Relaxed structures from a DFT study of hexafluoroacetylacetone (enol) adsorbed on β-Si3N4(0001) with 6.0 F and 6.0 NH per nm²

They can include metastable forms and reference structures, such as a clean host or a free molecule. Learned potentials proposed many of the starting structures, and made any amorphous part.

A slab (C5F15H29N60O2Si45), relaxed in r2SCAN+rVV10 with the first 60 atoms held:
156
Lattice="13.1581 0 0 -6.5791 11.3953 0 0 0 29" pbc="T T F"
H 10.907 0.976 5
H 6.859 1.361 5
H 1.971 1.461 5
H 4.328 4.775 5
H 0.28 5.159 5
H 8.55 5.26 5
H -2.251 8.573 5
H 6.859 8.957 5
H 1.971 9.058 5
H 4.546 1.866 5.36
H -0.657 2.727 5.36
H 9.268 3.005 5.359
H -2.033 5.664 5.36
H 5.922 6.525 5.36
H 2.689 6.803 5.359
H 4.546 9.463 5.36
H -0.657 10.323 5.36
H -3.89 10.602 5.359
N 8.772 0 6.197
Si 10.487 0.212 6.197
Si 7.731 1.379 6.197
Si 1.52 2.207 6.197
N -0.203 2.392 6.197
N 4.609 2.426 6.197
N 8.752 2.779 6.197
N 2.193 3.798 6.197
Si 3.908 4.011 6.197
Si 1.152 5.177 6.197
Si 8.099 6.006 6.197
N -1.97 6.225 6.197
N 6.376 6.191 6.197
N 2.173 6.577 6.197
N -4.386 7.597 6.197
Si -2.672 7.809 6.197
Si 7.731 8.975 6.197
Si 1.52 9.804 6.197
N -0.203 9.989 6.197
N 4.609 10.023 6.197
N -4.406 10.375 6.197
N 4.386 0 7.649
N 10.985 1.02 7.649
N 1.97 1.372 7.649
N 6.782 1.406 7.649
Si 5.059 1.591 7.649
Si -1.152 2.42 7.649
Si 9.251 3.586 7.649
N -2.193 3.799 7.649
N 4.406 4.818 7.649
N 0.203 5.205 7.649
N 8.549 5.171 7.649
Si -1.52 5.389 7.649
Si 5.427 6.218 7.649
Si 2.672 7.384 7.649
N 4.386 7.597 7.649
N -2.173 8.617 7.649
N 1.97 8.969 7.649
N 6.782 9.003 7.649
Si 5.059 9.188 7.649
Si -1.152 10.017 7.649
Si -3.908 11.183 7.649
N 8.772 0.001 9.105
Si 10.489 0.202 9.094
Si 7.739 1.386 9.092
Si 1.509 2.211 9.093
N -0.219 2.386 9.105
N 4.621 2.415 9.105
N 8.755 2.795 9.102
N 2.192 3.798 9.104
Si 3.909 4 9.092
Si 1.159 5.184 9.093
Si 8.089 6.009 9.091
N -1.958 6.214 9.105
N 6.361 6.185 9.103
N 2.176 6.592 9.103
N -4.386 7.597 9.105
Si -2.669 7.799 9.093
Si 7.739 8.982 9.092
Si 1.51 9.808 9.093
N -0.219 9.984 9.105
N 4.621 10.013 9.104
N -4.403 10.391 9.105
N 10.952 1.025 10.538
N 1.993 1.399 10.538
N 6.793 1.374 10.536
N 4.37 4.826 10.534
N 0.213 5.172 10.537
N 8.572 5.194 10.534
N -2.208 8.624 10.538
N 1.995 8.995 10.536
N 6.793 8.968 10.537
Si 5.077 1.591 10.573
Si -1.162 2.405 10.573
Si 9.245 3.599 10.57
Si -1.503 5.386 10.572
Si 5.415 6.204 10.568
Si 2.666 7.4 10.569
Si 5.077 9.184 10.57
Si -1.162 10.003 10.572
Si -3.915 11.2 10.572
N 4.386 0.001 10.677
N 10.965 3.797 10.672
N 4.387 7.596 10.67
N -0.143 2.357 11.949
N 4.613 2.505 11.947
N 8.694 2.738 11.942
N 6.436 6.151 11.944
N -1.97 6.294 11.947
N 2.112 6.543 11.943
N -0.14 9.948 11.946
N 4.612 10.091 11.946
N -4.472 10.341 11.947
Si 10.469 0.226 11.985
Si 7.732 1.347 11.977
Si 1.543 2.22 11.983
Si 3.882 4.032 11.98
Si 1.149 5.152 11.982
Si 8.122 6.019 11.972
Si -2.692 7.824 11.982
Si 7.726 8.948 11.982
Si 1.548 9.812 11.982
N 2.192 3.799 12.133
N -4.386 7.597 12.134
N 2.196 11.392 12.137
H 4.618 1.977 12.812
H -0.611 2.606 12.813
H 9.21 2.935 12.794
H -1.944 5.765 12.811
H 5.973 6.405 12.808
H 2.557 6.823 12.809
H 4.639 9.567 12.812
H -0.606 10.188 12.812
H -4.035 10.629 12.813
F 6.752 1.316 13.242
F 4.333 4.887 13.248
F 10.937 1.063 13.255
F 2.047 1.4 13.254
F 0.198 5.14 13.259
F 8.614 5.201 13.252
F -2.235 8.664 13.258
F 6.769 8.921 13.257
F 2.045 8.992 13.256
F -2.089 3.891 14.405
O 8.673 2.616 14.944
H 7.08 2.898 14.857
O 6.323 3.521 15.1
F 5.805 6.479 15.166
C 9.047 3.613 15.574
C 10.57 3.82 15.658
C 6.848 4.479 15.809
C 8.171 4.58 16.136
C 5.859 5.576 16.168
F 11.157 2.795 16.273
F -2.252 4.947 16.294
F 4.635 5.096 16.359
H 8.537 5.424 16.696
F 6.243 6.226 17.272

A slab (C5F15H29N60O2Si45), relaxed in r2SCAN+rVV10 with the first 60 atoms held:
156
Lattice="13.1581 0 0 -6.5791 11.3953 0 0 0 29" pbc="T T F"
H 10.907 0.976 5
H 6.859 1.361 5
H 1.971 1.461 5
H 4.328 4.775 5
H 0.28 5.159 5
H 8.55 5.26 5
H -2.251 8.573 5
H 6.859 8.957 5
H 1.971 9.058 5
H 4.546 1.866 5.36
H -0.657 2.727 5.36
H 9.268 3.005 5.359
H -2.033 5.664 5.36
H 5.922 6.525 5.36
H 2.689 6.803 5.359
H 4.546 9.463 5.36
H -0.657 10.323 5.36
H -3.89 10.602 5.359
N 8.772 0 6.197
Si 10.487 0.212 6.197
Si 7.731 1.379 6.197
Si 1.52 2.207 6.197
N -0.203 2.392 6.197
N 4.609 2.426 6.197
N 8.752 2.779 6.197
N 2.193 3.798 6.197
Si 3.908 4.011 6.197
Si 1.152 5.177 6.197
Si 8.099 6.006 6.197
N -1.97 6.225 6.197
N 6.376 6.191 6.197
N 2.173 6.577 6.197
N -4.386 7.597 6.197
Si -2.672 7.809 6.197
Si 7.731 8.975 6.197
Si 1.52 9.804 6.197
N -0.203 9.989 6.197
N 4.609 10.023 6.197
N -4.406 10.375 6.197
N 4.386 0 7.649
N 10.985 1.02 7.649
N 1.97 1.372 7.649
N 6.782 1.406 7.649
Si 5.059 1.591 7.649
Si -1.152 2.42 7.649
Si 9.251 3.586 7.649
N -2.193 3.799 7.649
N 4.406 4.818 7.649
N 0.203 5.205 7.649
N 8.549 5.171 7.649
Si -1.52 5.389 7.649
Si 5.427 6.218 7.649
Si 2.672 7.384 7.649
N 4.386 7.597 7.649
N -2.173 8.617 7.649
N 1.97 8.969 7.649
N 6.782 9.003 7.649
Si 5.059 9.188 7.649
Si -1.152 10.017 7.649
Si -3.908 11.183 7.649
N 8.772 0 9.104
Si 10.488 0.202 9.092
Si 7.739 1.386 9.09
Si 1.509 2.21 9.093
N -0.219 2.387 9.104
N 4.621 2.416 9.102
N 8.756 2.794 9.103
N 2.193 3.798 9.105
Si 3.909 4 9.091
Si 1.159 5.184 9.093
Si 8.089 6.01 9.092
N -1.958 6.215 9.104
N 6.36 6.185 9.106
N 2.177 6.592 9.104
N -4.386 7.598 9.104
Si -2.67 7.799 9.093
Si 7.739 8.982 9.093
Si 1.509 9.807 9.093
N -0.219 9.984 9.105
N 4.621 10.012 9.105
N -4.404 10.391 9.105
N 10.948 1.028 10.537
N 1.99 1.397 10.538
N 6.791 1.375 10.532
N 4.371 4.825 10.536
N 0.213 5.17 10.536
N 8.575 5.198 10.534
N -2.208 8.624 10.538
N 1.993 8.994 10.538
N 6.793 8.968 10.538
Si 5.074 1.589 10.568
Si -1.164 2.406 10.57
Si 9.244 3.604 10.568
Si -1.504 5.388 10.57
Si 5.419 6.203 10.574
Si 2.665 7.399 10.571
Si 5.077 9.185 10.572
Si -1.164 10.003 10.572
Si -3.916 11.198 10.573
N 4.384 0.001 10.673
N -2.194 3.799 10.67
N 4.386 7.595 10.675
N -0.147 2.353 11.947
N 4.601 2.496 11.942
N 8.69 2.744 11.942
N 6.44 6.142 11.949
N -1.968 6.297 11.945
N 2.107 6.541 11.946
N -0.144 9.955 11.947
N 4.612 10.096 11.946
N -4.468 10.339 11.948
Si 10.465 0.229 11.982
Si 7.732 1.351 11.969
Si 1.539 2.216 11.984
Si 3.877 4.025 11.975
Si 1.144 5.149 11.982
Si 8.127 6.013 11.983
Si -2.694 7.825 11.983
Si 7.728 8.947 11.984
Si 1.543 9.814 11.982
N 8.772 -0.001 12.133
N 2.187 3.797 12.135
N 8.772 7.595 12.134
H 4.521 1.942 12.786
H -0.615 2.592 12.813
H 9.144 3.013 12.807
H -1.952 5.77 12.81
H 5.977 6.359 12.824
H 2.547 6.825 12.812
H 4.647 9.576 12.814
H -0.614 10.199 12.811
H -4.017 10.617 12.812
F 6.772 1.335 13.245
F 4.333 4.879 13.247
F 8.64 5.189 13.247
F 10.921 1.07 13.257
F 2.036 1.397 13.257
F 0.186 5.128 13.257
F -2.232 8.663 13.257
F 6.767 8.925 13.256
F 2.041 8.998 13.258
F 4.427 0.04 14.389
H 5.049 3.572 15.029
O 4.516 2.711 15.061
F 9.307 2.998 15.166
O 6.441 4.313 15.339
C 5.291 1.828 15.635
C 4.665 0.447 15.658
C 7.079 3.384 15.839
C 6.545 2.084 16.096
C 8.577 3.596 16.134
F 8.901 4.878 16.174
F -1.113 10.944 16.23
F 3.498 0.454 16.303
H 7.146 1.302 16.533
F 8.922 3.028 17.3

A slab (C5F15H29N60O2Si45), relaxed in r2SCAN+rVV10 with the first 60 atoms held:
156
Lattice="13.1581 0 0 -6.5791 11.3953 0 0 0 29" pbc="T T F"
H 10.907 0.976 5
H 6.859 1.361 5
H 1.971 1.461 5
H 4.328 4.775 5
H 0.28 5.159 5
H 8.55 5.26 5
H -2.251 8.573 5
H 6.859 8.957 5
H 1.971 9.058 5
H 4.546 1.866 5.36
H -0.657 2.727 5.36
H 9.268 3.005 5.359
H -2.033 5.664 5.36
H 5.922 6.525 5.36
H 2.689 6.803 5.359
H 4.546 9.463 5.36
H -0.657 10.323 5.36
H -3.89 10.602 5.359
N 8.772 0 6.197
Si 10.487 0.212 6.197
Si 7.731 1.379 6.197
Si 1.52 2.207 6.197
N -0.203 2.392 6.197
N 4.609 2.426 6.197
N 8.752 2.779 6.197
N 2.193 3.798 6.197
Si 3.908 4.011 6.197
Si 1.152 5.177 6.197
Si 8.099 6.006 6.197
N -1.97 6.225 6.197
N 6.376 6.191 6.197
N 2.173 6.577 6.197
N -4.386 7.597 6.197
Si -2.672 7.809 6.197
Si 7.731 8.975 6.197
Si 1.52 9.804 6.197
N -0.203 9.989 6.197
N 4.609 10.023 6.197
N -4.406 10.375 6.197
N 4.386 0 7.649
N 10.985 1.02 7.649
N 1.97 1.372 7.649
N 6.782 1.406 7.649
Si 5.059 1.591 7.649
Si -1.152 2.42 7.649
Si 9.251 3.586 7.649
N -2.193 3.799 7.649
N 4.406 4.818 7.649
N 0.203 5.205 7.649
N 8.549 5.171 7.649
Si -1.52 5.389 7.649
Si 5.427 6.218 7.649
Si 2.672 7.384 7.649
N 4.386 7.597 7.649
N -2.173 8.617 7.649
N 1.97 8.969 7.649
N 6.782 9.003 7.649
Si 5.059 9.188 7.649
Si -1.152 10.017 7.649
Si -3.908 11.183 7.649
N 8.771 0 9.105
Si 10.488 0.201 9.092
Si 7.739 1.386 9.091
Si 1.509 2.211 9.091
N -0.219 2.387 9.103
N 4.621 2.415 9.103
N 8.755 2.795 9.103
N 2.193 3.798 9.105
Si 3.91 3.999 9.093
Si 1.16 5.184 9.093
Si 8.088 6.011 9.092
N -1.957 6.215 9.104
N 6.359 6.185 9.105
N 2.178 6.593 9.106
N -4.387 7.598 9.104
Si -2.67 7.8 9.093
Si 7.739 8.984 9.093
Si 1.509 9.807 9.094
N -0.219 9.984 9.104
N 4.621 10.012 9.105
N -4.404 10.392 9.104
N 10.948 1.028 10.536
N 1.988 1.395 10.537
N 6.793 1.378 10.537
N 4.377 4.819 10.54
N 0.216 5.171 10.538
N 8.572 5.199 10.536
N -2.208 8.624 10.537
N 1.991 8.996 10.54
N 6.795 8.975 10.54
Si 5.075 1.586 10.568
Si -1.168 2.408 10.566
Si 9.245 3.607 10.566
Si -1.5 5.389 10.57
Si 5.417 6.203 10.573
Si 2.664 7.402 10.573
Si 5.078 9.186 10.573
Si -1.163 10.003 10.57
Si -3.914 11.197 10.572
N 4.385 -0.001 10.666
N -2.193 3.802 10.666
N 4.387 7.596 10.674
N -0.151 2.361 11.941
N 4.598 2.482 11.947
N 8.697 2.747 11.94
N 6.439 6.153 11.947
N -1.966 6.297 11.945
N 2.113 6.54 11.948
N -0.146 9.96 11.945
N 4.611 10.098 11.946
Si 10.463 0.231 11.982
Si 7.734 1.358 11.975
Si 1.533 2.221 11.973
Si 3.886 4.017 11.982
Si 1.149 5.149 11.984
Si 8.126 6.018 11.982
Si -2.691 7.827 11.983
Si 7.732 8.951 11.985
Si 1.539 9.817 11.986
N -4.458 10.339 11.951
N 8.77 0.002 12.136
N 2.192 3.795 12.134
N -4.384 7.597 12.136
H 4.559 1.915 12.788
H -0.615 2.602 12.808
H 9.139 3.029 12.806
H -1.93 5.777 12.813
H 5.975 6.408 12.81
H 2.546 6.829 12.817
H 4.632 9.573 12.812
H -0.616 10.205 12.809
H -3.966 10.586 12.803
F 10.923 1.074 13.255
F 2.003 1.394 13.257
F 6.786 1.369 13.259
F 4.359 4.852 13.256
F 0.19 5.125 13.256
F 8.621 5.196 13.256
F -2.229 8.665 13.257
F 6.768 8.924 13.255
F 2.045 8.995 13.254
O 4.351 0.673 14.707
H 3.243 1.986 14.873
F -0.142 10.437 14.968
O 3.117 2.874 15.308
C 5.222 1.023 15.507
C 6.352 0.031 15.855
F 7.541 0.641 15.932
F 3.808 5.432 15.986
C 4.165 3.104 16.057
C 5.23 2.268 16.204
C 4.044 4.414 16.817
H 6.044 2.532 16.86
F -0.486 10.884 17.058
F 5.158 4.681 17.505
F 3.024 4.342 17.683

A slab (C5F15H29N60O2Si45), relaxed in r2SCAN+rVV10 with the first 60 atoms held:
156
Lattice="13.1581 0 0 -6.5791 11.3953 0 0 0 29" pbc="T T F"
H 10.907 0.976 5
H 6.859 1.361 5
H 1.971 1.461 5
H 4.328 4.775 5
H 0.28 5.159 5
H 8.55 5.26 5
H -2.251 8.573 5
H 6.859 8.957 5
H 1.971 9.058 5
H 4.546 1.866 5.36
H -0.657 2.727 5.36
H 9.268 3.005 5.359
H -2.033 5.664 5.36
H 5.922 6.525 5.36
H 2.689 6.803 5.359
H 4.546 9.463 5.36
H -0.657 10.323 5.36
H -3.89 10.602 5.359
N 8.772 0 6.197
Si 10.487 0.212 6.197
Si 7.731 1.379 6.197
Si 1.52 2.207 6.197
N -0.203 2.392 6.197
N 4.609 2.426 6.197
N 8.752 2.779 6.197
N 2.193 3.798 6.197
Si 3.908 4.011 6.197
Si 1.152 5.177 6.197
Si 8.099 6.006 6.197
N -1.97 6.225 6.197
N 6.376 6.191 6.197
N 2.173 6.577 6.197
N -4.386 7.597 6.197
Si -2.672 7.809 6.197
Si 7.731 8.975 6.197
Si 1.52 9.804 6.197
N -0.203 9.989 6.197
N 4.609 10.023 6.197
N -4.406 10.375 6.197
N 4.386 0 7.649
N 10.985 1.02 7.649
N 1.97 1.372 7.649
N 6.782 1.406 7.649
Si 5.059 1.591 7.649
Si -1.152 2.42 7.649
Si 9.251 3.586 7.649
N -2.193 3.799 7.649
N 4.406 4.818 7.649
N 0.203 5.205 7.649
N 8.549 5.171 7.649
Si -1.52 5.389 7.649
Si 5.427 6.218 7.649
Si 2.672 7.384 7.649
N 4.386 7.597 7.649
N -2.173 8.617 7.649
N 1.97 8.969 7.649
N 6.782 9.003 7.649
Si 5.059 9.188 7.649
Si -1.152 10.017 7.649
Si -3.908 11.183 7.649
N 8.772 -0.001 9.105
Si 10.489 0.201 9.093
Si 7.739 1.385 9.092
Si 1.509 2.212 9.092
N -0.219 2.386 9.104
N 4.621 2.417 9.104
N 8.756 2.794 9.104
N 2.192 3.799 9.103
Si 3.908 4.001 9.093
Si 1.159 5.185 9.093
Si 8.088 6.009 9.092
N -1.957 6.215 9.105
N 6.36 6.185 9.106
N 2.175 6.593 9.104
N -4.387 7.597 9.106
Si -2.67 7.799 9.092
Si 7.738 8.982 9.091
Si 1.51 9.806 9.093
N -0.219 9.982 9.104
N 4.622 10.013 9.103
N -4.404 10.391 9.103
N 10.952 1.025 10.538
N 1.994 1.398 10.535
N 6.793 1.373 10.536
N 4.367 4.826 10.537
N 0.214 5.172 10.538
N 8.582 5.199 10.534
N -2.212 8.625 10.537
N 1.992 8.994 10.538
N 6.791 8.97 10.535
Si 5.077 1.589 10.569
Si -1.162 2.404 10.572
Si 9.246 3.602 10.57
Si -1.502 5.388 10.572
Si 5.416 6.202 10.575
Si 2.664 7.399 10.573
Si 5.072 9.183 10.57
Si -1.164 10.002 10.57
Si -3.911 11.201 10.565
N 4.388 0.001 10.668
N -2.191 3.798 10.675
N 4.385 7.595 10.67
N -0.141 2.349 11.946
N 4.61 2.497 11.943
N 8.688 2.744 11.944
N 6.437 6.139 11.945
N -1.968 6.301 11.947
N 2.111 6.541 11.949
N -0.145 9.95 11.945
N 4.601 10.09 11.945
N -4.461 10.34 11.938
Si 10.462 0.227 11.982
Si 7.726 1.351 11.981
Si 1.546 2.216 11.981
Si 3.884 4.025 11.982
Si 1.149 5.149 11.983
Si 8.121 6.013 11.978
Si -2.697 7.827 11.983
Si 7.731 8.953 11.972
Si 1.541 9.815 11.982
N 8.769 0 12.134
N 2.191 3.796 12.134
N 8.766 7.597 12.145
H 4.648 1.978 12.812
H -0.606 2.593 12.812
H 9.14 3.018 12.807
H -1.934 5.781 12.816
H 5.979 6.287 12.838
H 2.57 6.812 12.811
H 4.558 9.541 12.795
H -0.612 10.185 12.813
H -4.019 10.623 12.804
F 8.645 5.192 13.247
F 10.922 1.07 13.255
F 6.767 1.331 13.255
F 2.044 1.394 13.254
F 4.345 4.858 13.258
F 0.186 5.123 13.254
F -2.242 8.672 13.257
F 2.034 9 13.26
F 6.778 8.978 13.254
F 4.411 7.63 14.211
O 6.689 6.487 14.926
H 8.304 6.398 15.246
C 4.949 8.039 15.37
F 4.856 9.374 15.42
C 6.406 7.547 15.49
O 9.083 6.828 15.713
F -2.526 9.104 16.167
C -4.537 7.902 16.296
C 7.325 8.324 16.252
F 4.216 7.533 16.37
H 7.027 9.24 16.735
C -3.453 8.673 17.029
F -3.959 9.735 17.665
F -2.852 7.89 17.931
